Relaxed crystal structures

Ge5Te6 (P-3m1), relaxed in r2SCAN+rVV10:
{"group": "P-3m1", "cell": {"a": 4.058, "c": 20.998}, "sites": [["Ge", "1a", 0, 0, 0], ["Ge", "2d", "1/3", "2/3", 0.8268], ["Ge", "2d", "1/3", "2/3", 0.3515], ["Te", "2d", "1/3", "2/3", 0.0812], ["Te", "2c", 0, 0, 0.2479], ["Te", "2d", "1/3", "2/3", 0.5779]]}
